Relaxed crystal structures

Ba5TeS4 (R-3m), relaxed in r2SCAN+rVV10:
{"group": "R-3m", "cell": {"a": 4.603, "c": 56.557}, "sites": [["Te", "3a", 0, 0, 0], ["Ba", "6c", 0, 0, 0.1026], ["Ba", "6c", 0, 0, 0.2949], ["Ba", "3b", 0, 0, 0.5], ["S", "6c", 0, 0, 0.1987], ["S", "6c", 0, 0, 0.4038]]}

Ba4TeS5 (C2/m), relaxed in r2SCAN+rVV10:
{"group": "C2/m", "cell": {"a": 13.745, "b": 6.193, "c": 9.862, "beta": 131.2}, "sites": [["Ba", "4i", 0.2069, 0, 0.608], ["Ba", "4i", 0.3892, 0, 0.1922], ["Te", "2a", 0, 0, 0], ["S", "2b", 0, 0.5, 0], ["S", "4i", 0.086, 0, 0.8141], ["S", "4i", 0.3337, 0, 0.4487]]}

Ba4P2Te (I-42d), relaxed in r2SCAN+rVV10:
{"group": "I-42d", "cell": {"a": 9.986, "c": 9.934}, "sites": [["Te", "4a", 0, 0, 0], ["P", "8d", 0.3728, 0.25, 0.125], ["Ba", "16e", 0.0723, 0.3262, 0.9314]]}

Ba5TeS4 (R-3m), relaxed in r2SCANh:
{"group": "R-3m", "cell": {"a": 4.623, "c": 56.809}, "sites": [["Te", "3a", 0, 0, 0], ["Ba", "6c", 0, 0, 0.1025], ["Ba", "6c", 0, 0, 0.295], ["Ba", "3b", 0, 0, 0.5], ["S", "6c", 0, 0, 0.1987], ["S", "6c", 0, 0, 0.4037]]}

Ba5TeS4 (I4/m), relaxed in r2SCAN+rVV10:
{"group": "I4/m", "cell": {"a": 10.3, "c": 6.563}, "sites": [["Te", "2a", 0, 0, 0], ["Ba", "2b", 0, 0, 0.5], ["Ba", "8h", 0.3138, 0.1087, 0], ["S", "8h", 0.1985, 0.3958, 0]]}

Ba5TeS4 (R-3m), relaxed in r2SCAN+rVV10:
{"group": "R-3m", "cell": {"a": 4.604, "c": 113.096}, "sites": [["Ba", "3a", 0, 0, 0], ["S", "6c", 0, 0, 0.0544], ["Ba", "6c", 0, 0, 0.1026], ["S", "6c", 0, 0, 0.1506], ["Ba", "6c", 0, 0, 0.1987], ["S", "6c", 0, 0, 0.2468], ["Ba", "6c", 0, 0, 0.2949], ["Te", "6c", 0, 0, 0.3525], ["Ba", "6c", 0, 0, 0.4038], ["S", "6c", 0, 0, 0.4519], ["Ba", "3b", 0, 0, 0.5]]}

Ba5TeS4 (P63/mmc), relaxed in r2SCAN+rVV10:
{"group": "P6_3/mmc", "cell": {"a": 4.594, "c": 37.938}, "sites": [["Ba", "2a", 0, 0, 0], ["S", "4f", "1/3", "2/3", 0.0479], ["Ba", "4f", "1/3", "2/3", 0.9042], ["S", "4e", 0, 0, 0.1437], ["Ba", "4f", "1/3", "2/3", 0.1916], ["Te", "2d", "1/3", "2/3", 0.75]]}
